Relaxed structures from a DFT study of Te on As's site at the As core of the 30° Shockley partial in GaAs (F-43m)

They can include metastable forms and reference structures, such as a clean host or a free molecule. Learned potentials proposed many of the starting structures, and made any amorphous part.

The defect in the dipole's cell (As287Ga288Te, charge -1), relaxed in r2SCAN:
576
Lattice="21.4436 -19.6645 0.9696 20.3312 19.6645 -0.8532 0 0 16.0337" pbc="T T T"
As 12.498 9.41 -0.356
Ga 28.729 10.25 -0.291
As 17.198 6.13 -0.181
As 24.156 6.126 -0.151
Ga 26.461 6.947 -0.206
As 19.492 9.394 -0.162
As 26.433 9.399 -0.211
Ga 14.833 10.218 -0.229
Ga 21.809 10.209 -0.157
As 14.855 12.678 -0.202
Ga 24.123 13.48 -0.154
As 21.915 2.853 -0.07
Ga 17.259 3.675 -0.117
Ga 24.219 3.674 -0.097
Ga 19.517 6.941 -0.149
As 21.811 12.662 -0.122
Ga 17.187 13.488 -0.129
As 24.152 15.931 -0.08
Ga 15.105 0.396 0.037
Ga 22.024 0.401 0.048
As 17.246 15.942 -0.042
Ga 19.578 16.773 -0.015
As 12.83 -0.428 0.123
Ga 26.858 -2.857 0.239
Ga 12.935 -2.88 0.26
As 29.293 -6.938 0.406
Ga 10.706 -6.18 0.427
As 10.673 -3.756 0.417
As 31.64 -3.585 0.397
Ga 31.621 -6.067 0.498
As 8.395 -6.981 0.59
Ga 6.129 -2.913 0.705
Ga 33.996 -2.807 0.864
As 6.226 -0.453 0.86
Ga 3.97 0.396 0.933
As 41.2 -0.427 1.115
Ga 6.492 3.711 1.112
Ga 38.918 0.411 1.17
As 4.184 2.861 1.196
As 34.156 -0.365 1.282
As 6.638 6.15 1.373
Ga 34.486 3.748 1.507
As 34.526 6.189 1.534
Ga 8.998 6.924 1.549
Ga 11.332 10.256 1.62
As 9.453 -0.584 1.74
As 11.448 2.785 1.691
As 32.187 2.997 1.675
As 13.695 6.127 1.728
Ga 29.909 7.008 1.669
As 29.891 9.447 1.688
Ga 13.755 3.663 1.798
Ga 27.679 3.684 1.85
As 27.624 6.14 1.79
Ga 16.022 6.945 1.808
As 16.005 9.403 1.788
As 22.965 9.39 1.844
Ga 18.33 10.215 1.84
Ga 25.275 10.209 1.804
As 25.268 12.657 1.835
As 18.432 2.855 1.911
As 25.383 2.857 1.911
Ga 20.744 3.669 1.921
As 20.682 6.122 1.863
Ga 22.994 6.938 1.854
As 18.343 12.671 1.877
Ga 20.665 13.488 1.893
As 23.219 -0.42 2.048
As 30.039 -0.409 1.954
Ga 25.518 0.405 2.01
As 20.715 15.945 1.978
Ga 23.038 16.771 1.954
As 16.243 -0.413 2.085
Ga 11.616 0.334 2.128
Ga 18.546 0.404 2.056
As 18.724 -16.79 2.213
Ga 21.037 -15.959 2.182
As 21.041 -3.685 2.188
Ga 16.382 -2.864 2.204
Ga 23.352 -2.871 2.192
As 21.103 -13.503 2.256
Ga 16.497 -12.666 2.311
Ga 23.421 -12.682 2.264
As 16.501 -10.217 2.33
As 23.448 -10.227 2.293
Ga 18.809 -9.403 2.29
Ga 25.773 -9.416 2.339
As 18.788 -6.952 2.269
As 25.767 -6.959 2.31
Ga 14.141 -6.136 2.336
Ga 21.098 -6.137 2.257
As 14.087 -3.686 2.278
As 28.05 -3.68 2.286
Ga 30.369 -2.821 2.322
Ga 11.866 -9.4 2.445
As 11.838 -6.951 2.45
Ga 28.092 -6.136 2.382
Ga 9.538 -2.881 2.436
Ga 32.164 0.657 2.377
As 30.451 -10.262 2.492
As 32.791 -6.933 2.539
Ga 7.24 -6.184 2.618
As 7.256 -3.749 2.681
Ga 35.134 -6.148 2.76
As 35.186 -3.691 2.846
Ga 37.543 -2.891 2.941
Ga 7.519 0.145 2.905
As 2.856 -0.423 2.959
Ga 0.564 0.413 3.03
As 37.778 -0.438 3.154
Ga 35.498 0.365 3.249
Te 7.805 2.831 3.327
As 35.613 2.853 3.46
As 10.186 6.119 3.615
Ga 33.375 7.004 3.55
Ga 10.404 3.668 3.674
Ga 31.082 3.853 3.688
As 31.049 6.267 3.676
Ga 12.523 6.957 3.708
As 12.505 9.424 3.656
Ga 28.739 10.231 3.717
As 28.841 2.864 3.841
As 17.194 6.125 3.829
Ga 26.466 6.952 3.8
As 19.492 9.393 3.847
As 26.434 9.401 3.798
Ga 14.838 10.23 3.78
As 14.85 12.69 3.809
As 14.935 2.848 3.852
As 21.918 2.853 3.934
Ga 17.256 3.669 3.898
Ga 24.219 3.671 3.909
As 24.161 6.125 3.855
Ga 19.515 6.938 3.861
Ga 21.809 10.209 3.852
As 21.815 12.664 3.888
Ga 17.184 13.493 3.884
Ga 24.13 13.48 3.859
As 24.165 15.936 3.94
Ga 22.051 0.401 4.037
Ga 28.911 0.383 3.978
As 17.235 15.947 3.977
Ga 19.566 16.776 3.997
As 19.754 -0.417 4.051
As 26.628 -0.422 4.056
Ga 15.057 0.397 4.085
As 22.185 -16.787 4.179
Ga 17.574 -15.964 4.233
Ga 24.511 -15.949 4.193
As 17.568 -3.688 4.202
As 24.531 -3.694 4.219
Ga 19.869 -2.869 4.178
As 12.748 -0.438 4.194
As 17.639 -13.506 4.297
As 24.578 -13.496 4.276
Ga 19.948 -12.684 4.267
Ga 26.907 -12.69 4.341
As 19.965 -10.228 4.291
Ga 15.344 -9.404 4.341
Ga 22.28 -9.411 4.293
As 15.32 -6.957 4.322
As 22.266 -6.957 4.27
Ga 17.623 -6.138 4.27
Ga 24.585 -6.146 4.298
Ga 12.927 -2.886 4.294
Ga 26.847 -2.866 4.254
As 13.042 -10.223 4.416
As 26.951 -10.227 4.359
As 29.297 -6.935 4.414
As 31.655 -3.584 4.402
Ga 29.286 -9.409 4.468
Ga 10.676 -6.132 4.475
Ga 31.627 -6.066 4.504
As 10.628 -3.67 4.487
As 8.389 -6.991 4.603
Ga 6.154 -2.933 4.738
Ga 34.034 -2.845 4.856
As 6.326 -0.463 4.937
Ga 32.247 0.653 4.859
Ga 4.039 0.405 4.973
As 41.159 -0.423 5.128
Ga 38.868 0.413 5.202
As 4.21 2.874 5.236
As 34.366 -0.431 5.277
As 6.639 6.192 5.407
Ga 6.503 3.761 5.476
Ga 34.506 3.754 5.479
As 34.533 6.193 5.53
As 32.224 2.977 5.637
Ga 9.001 6.94 5.593
Ga 11.332 10.261 5.634
As 13.689 6.118 5.745
Ga 29.904 7.009 5.709
As 29.891 9.443 5.712
As 11.433 2.78 5.779
Ga 13.764 3.653 5.837
Ga 27.67 3.685 5.827
As 27.618 6.14 5.798
Ga 16.02 6.939 5.82
As 16.002 9.398 5.795
Ga 18.329 10.209 5.849
Ga 25.274 10.2 5.815
As 30.238 -0.35 5.949
As 18.444 2.856 5.918
As 25.376 2.855 5.919
Ga 20.753 3.671 5.929
As 20.685 6.123 5.871
Ga 22.997 6.936 5.859
As 22.963 9.388 5.852
As 25.261 12.648 5.852
As 18.343 12.665 5.883
Ga 20.664 13.485 5.901
Ga 18.599 0.405 6.04
Ga 25.482 0.402 6.044
As 20.71 15.941 5.982
Ga 23.028 16.774 5.964
As 16.313 -0.425 6.054
As 23.195 -0.424 6.067
As 18.713 -16.787 6.224
Ga 21.03 -15.958 6.195
As 21.04 -3.688 6.196
Ga 16.41 -2.878 6.202
Ga 23.349 -2.874 6.201
As 21.1 -13.501 6.266
Ga 16.502 -12.665 6.314
Ga 23.419 -12.678 6.285
As 16.504 -10.218 6.336
As 23.449 -10.222 6.303
Ga 18.81 -9.404 6.298
As 18.788 -6.954 6.276
As 25.775 -6.95 6.319
Ga 14.162 -6.164 6.335
Ga 21.097 -6.14 6.265
As 14.122 -3.715 6.271
As 28.073 -3.66 6.291
Ga 30.397 -2.783 6.321
Ga 11.629 0.343 6.261
Ga 11.88 -9.444 6.432
Ga 25.775 -9.41 6.353
As 11.869 -7.009 6.42
Ga 28.102 -6.121 6.389
As 30.452 -10.251 6.503
As 32.788 -6.929 6.551
Ga 7.237 -6.214 6.637
Ga 9.533 -3.008 6.611
As 7.231 -3.778 6.728
Ga 35.13 -6.145 6.78
As 35.17 -3.687 6.881
As 2.84 -0.421 6.947
Ga 37.521 -2.877 6.959
Ga 0.559 0.417 7.012
Ga 7.35 0.403 7.02
As 37.694 -0.416 7.197
As 9.53 -0.624 7.287
Ga 35.401 0.447 7.331
As 7.765 2.833 7.362
As 35.593 2.905 7.479
As 10.163 6.086 7.63
Ga 33.376 6.981 7.557
Ga 10.163 3.607 7.674
Ga 31.082 3.728 7.674
As 31.07 6.178 7.675
Ga 12.5 6.936 7.721
As 12.496 9.409 7.664
Ga 28.729 10.227 7.731
As 28.81 2.884 7.839
As 17.202 6.132 7.839
Ga 26.461 6.939 7.812
As 26.431 9.389 7.808
Ga 14.831 10.217 7.789
As 14.852 12.676 7.815
Ga 28.994 0.44 7.913
As 14.968 2.847 7.869
As 21.92 2.851 7.945
Ga 17.275 3.679 7.907
Ga 24.221 3.672 7.919
As 24.155 6.123 7.866
Ga 19.521 6.942 7.869
As 19.492 9.396 7.857
Ga 21.809 10.209 7.862
As 21.808 12.662 7.898
Ga 17.184 13.486 7.888
Ga 24.12 13.479 7.871
As 26.695 -0.411 8.033
As 17.239 15.941 7.973
As 24.14 15.932 7.951
Ga 19.568 16.774 8.002
As 19.748 -0.419 8.069
Ga 15.217 0.401 8.062
Ga 22.04 0.399 8.056
As 22.174 -16.785 8.19
Ga 17.573 -15.957 8.248
Ga 24.498 -15.954 8.221
As 17.574 -3.692 8.214
As 24.538 -3.686 8.226
Ga 19.872 -2.87 8.188
As 12.971 -0.467 8.152
As 17.634 -13.499 8.308
As 24.582 -13.497 8.287
Ga 19.945 -12.68 8.278
As 19.966 -10.225 8.3
Ga 22.281 -9.407 8.304
As 15.323 -6.97 8.334
As 22.269 -6.953 8.279
Ga 17.625 -6.144 8.28
Ga 24.589 -6.141 8.306
Ga 12.99 -2.931 8.292
Ga 26.857 -2.858 8.255
Ga 26.911 -12.674 8.383
As 13.038 -10.242 8.426
As 26.947 -10.216 8.379
Ga 15.342 -9.418 8.351
As 29.293 -6.932 8.425
As 31.639 -3.583 8.414
Ga 29.284 -9.405 8.482
Ga 10.737 -6.306 8.468
Ga 31.622 -6.063 8.517
As 10.757 -3.9 8.48
As 8.398 -7.007 8.617
Ga 6.111 -2.902 8.755
Ga 33.995 -2.804 8.88
As 6.152 -0.435 8.953
Ga 3.91 0.428 9.006
As 41.182 -0.426 9.118
Ga 38.905 0.414 9.178
As 4.218 2.877 9.244
As 34.156 -0.363 9.296
Ga 6.588 3.662 9.359
As 6.64 6.13 9.415
Ga 34.484 3.749 9.523
As 34.524 6.189 9.552
Ga 8.982 6.929 9.598
Ga 11.328 10.256 9.642
As 11.434 2.794 9.727
As 32.185 2.996 9.692
As 13.694 6.126 9.748
Ga 29.909 6.995 9.687
As 29.896 9.429 9.708
Ga 13.749 3.666 9.828
As 27.623 6.133 9.807
Ga 16.021 6.944 9.827
As 16.002 9.401 9.806
Ga 25.277 10.207 9.822
As 9.585 -0.639 9.851
As 18.448 2.857 9.931
As 25.382 2.855 9.928
Ga 20.755 3.673 9.938
Ga 27.678 3.679 9.867
As 20.687 6.125 9.881
Ga 22.998 6.94 9.871
As 22.966 9.391 9.861
Ga 18.327 10.213 9.858
As 18.336 12.668 9.894
As 25.27 12.655 9.855
Ga 20.657 13.485 9.912
As 30.037 -0.407 9.972
Ga 25.517 0.402 10.028
As 20.696 15.939 9.995
Ga 23.011 16.772 9.978
As 16.329 -0.423 10.096
As 23.219 -0.42 10.068
Ga 11.783 0.368 10.104
Ga 18.608 0.406 10.069
As 18.715 -16.787 10.231
Ga 21.026 -15.955 10.206
As 21.043 -3.685 10.207
Ga 16.423 -2.877 10.216
Ga 23.353 -2.871 10.21
As 21.099 -13.499 10.275
Ga 16.495 -12.668 10.329
Ga 23.419 -12.68 10.293
As 16.501 -10.219 10.349
As 23.445 -10.224 10.314
Ga 18.808 -9.404 10.307
As 18.789 -6.953 10.288
As 25.764 -6.953 10.332
Ga 14.17 -6.17 10.349
Ga 21.098 -6.137 10.275
As 14.14 -3.721 10.297
As 28.048 -3.677 10.304
Ga 30.369 -2.819 10.34
Ga 25.769 -9.409 10.37
Ga 28.09 -6.133 10.402
Ga 9.584 -3.037 10.443
Ga 32.164 0.657 10.395
As 30.448 -10.258 10.512
Ga 11.89 -9.47 10.459
As 11.889 -7.044 10.466
As 32.79 -6.933 10.556
Ga 7.245 -6.19 10.64
As 7.258 -3.75 10.707
Ga 35.132 -6.149 10.778
As 35.183 -3.691 10.863
Ga 7.491 0.343 10.917
Ga 37.538 -2.89 10.958
As 2.774 -0.427 10.982
Ga 0.508 0.42 11.045
As 37.774 -0.437 11.169
Ga 35.496 0.367 11.265
As 7.815 2.788 11.326
As 35.607 2.856 11.479
As 10.168 6.064 11.623
Ga 33.379 6.994 11.579
Ga 10.189 3.572 11.669
Ga 31.082 3.851 11.708
As 31.05 6.264 11.697
Ga 12.494 6.932 11.724
As 12.495 9.407 11.671
Ga 28.739 10.227 11.732
As 17.199 6.129 11.846
Ga 26.466 6.95 11.817
As 26.436 9.398 11.814
Ga 14.828 10.221 11.797
As 14.844 12.684 11.826
As 14.945 2.851 11.867
As 28.84 2.863 11.86
Ga 17.26 3.675 11.911
Ga 24.221 3.671 11.927
As 24.162 6.125 11.873
Ga 19.518 6.941 11.877
As 19.493 9.395 11.863
Ga 21.81 10.21 11.869
As 21.814 12.664 11.903
Ga 17.177 13.488 11.902
Ga 24.127 13.485 11.874
As 24.164 15.936 11.944
Ga 28.91 0.383 11.998
As 21.921 2.853 11.954
As 17.226 15.943 11.994
Ga 19.555 16.773 12.016
As 19.763 -0.416 12.087
As 26.626 -0.421 12.076
Ga 15.136 0.4 12.064
Ga 22.057 0.402 12.063
As 22.172 -16.784 12.198
Ga 24.507 -15.956 12.22
As 17.577 -3.688 12.231
As 24.528 -3.689 12.24
Ga 19.876 -2.868 12.201
As 12.865 -0.44 12.153
Ga 17.566 -15.962 12.252
As 17.634 -13.504 12.318
As 24.58 -13.499 12.296
Ga 19.943 -12.681 12.286
As 19.961 -10.225 12.311
Ga 22.276 -9.408 12.313
As 22.263 -6.954 12.29
Ga 17.628 -6.139 12.293
Ga 24.581 -6.14 12.318
Ga 12.957 -2.898 12.28
Ga 26.845 -2.865 12.273
Ga 26.919 -12.7 12.377
As 26.95 -10.233 12.382
Ga 15.347 -9.408 12.365
As 15.327 -6.961 12.353
As 29.295 -6.934 12.431
As 31.654 -3.583 12.419
As 13.048 -10.238 12.454
Ga 29.282 -9.408 12.488
Ga 10.718 -6.212 12.457
Ga 31.626 -6.066 12.522
As 10.699 -3.784 12.461
As 8.402 -6.999 12.615
Ga 6.14 -2.879 12.746
Ga 34.034 -2.845 12.875
As 6.255 -0.426 12.91
Ga 32.249 0.652 12.878
Ga 3.989 0.406 12.96
As 41.136 -0.426 13.153
Ga 38.853 0.412 13.225
As 4.234 2.863 13.234
As 34.37 -0.432 13.296
Ga 6.611 3.622 13.313
As 6.65 6.104 13.407
Ga 34.506 3.755 13.504
As 34.533 6.194 13.562
Ga 8.987 6.92 13.584
Ga 11.327 10.254 13.647
As 9.443 -0.587 13.696
As 11.423 2.778 13.74
As 32.224 2.976 13.657
Ga 29.904 7.013 13.727
As 29.892 9.448 13.731
Ga 13.73 3.658 13.833
Ga 27.67 3.687 13.846
As 13.691 6.122 13.752
As 27.619 6.142 13.817
Ga 16.017 6.942 13.833
As 16.002 9.4 13.811
Ga 25.276 10.209 13.829
As 18.442 2.857 13.934
As 25.376 2.857 13.938
Ga 20.751 3.671 13.946
As 20.686 6.124 13.888
Ga 22.998 6.939 13.876
As 22.966 9.391 13.868
Ga 18.328 10.21 13.865
As 18.342 12.665 13.899
As 25.271 12.657 13.86
Ga 20.662 13.485 13.916
As 30.239 -0.35 13.967
As 20.709 15.939 13.995
Ga 23.028 16.77 13.97
As 16.293 -0.417 14.09
As 23.192 -0.422 14.095
Ga 11.61 0.323 14.131
Ga 18.583 0.406 14.07
Ga 25.48 0.404 14.066
As 18.703 -16.788 14.24
Ga 21.017 -15.956 14.207
As 21.037 -3.685 14.222
Ga 16.4 -2.869 14.222
Ga 23.346 -2.871 14.224
As 21.096 -13.5 14.282
Ga 16.5 -12.663 14.337
Ga 23.417 -12.677 14.295
As 23.447 -10.221 14.319
Ga 18.808 -9.401 14.32
As 18.785 -6.95 14.303
As 25.773 -6.947 14.336
Ga 21.095 -6.137 14.288
As 14.111 -3.695 14.296
As 28.072 -3.659 14.309
Ga 30.397 -2.783 14.338
As 16.501 -10.214 14.363
Ga 25.773 -9.406 14.366
Ga 14.156 -6.145 14.355
Ga 28.102 -6.121 14.406
As 30.45 -10.265 14.514
Ga 11.879 -9.433 14.465
As 11.867 -6.999 14.456
Ga 9.543 -2.875 14.463
As 32.787 -6.934 14.567
Ga 7.245 -6.181 14.639
As 7.26 -3.749 14.705
Ga 35.127 -6.147 14.797
As 35.17 -3.689 14.899
As 2.823 -0.427 14.95
Ga 37.521 -2.879 14.979
Ga 7.597 0.304 14.977
Ga 0.551 0.414 15.03
As 37.696 -0.419 15.225
As 7.814 2.784 15.32
Ga 35.403 0.444 15.355
As 35.595 2.901 15.5
As 10.173 6.078 15.623
Ga 33.371 6.998 15.585
Ga 10.175 3.596 15.658
Ga 31.083 3.733 15.693
As 31.069 6.184 15.694
Ga 12.502 6.937 15.729
Ga 28.996 0.442 15.93
As 14.949 2.85 15.864
As 28.812 2.887 15.858
As 19.725 -0.415 16.101
As 26.697 -0.41 16.051
As 22.171 -16.787 16.192
Ga 24.496 -15.957 16.19
As 17.555 -3.682 16.241
As 24.539 -3.685 16.245
Ga 19.858 -2.867 16.211
Ga 17.573 -15.958 16.268
As 17.636 -13.501 16.328
As 24.582 -13.501 16.294
Ga 19.946 -12.681 16.295
As 19.967 -10.225 16.319
Ga 22.281 -9.407 16.319
As 22.27 -6.953 16.297
Ga 17.613 -6.134 16.303
Ga 24.589 -6.14 16.323
Ga 26.918 -12.691 16.351
As 26.95 -10.228 16.38
Ga 15.335 -9.402 16.374
As 15.308 -6.952 16.361
As 13.03 -10.22 16.463
Ga 29.285 -9.413 16.489
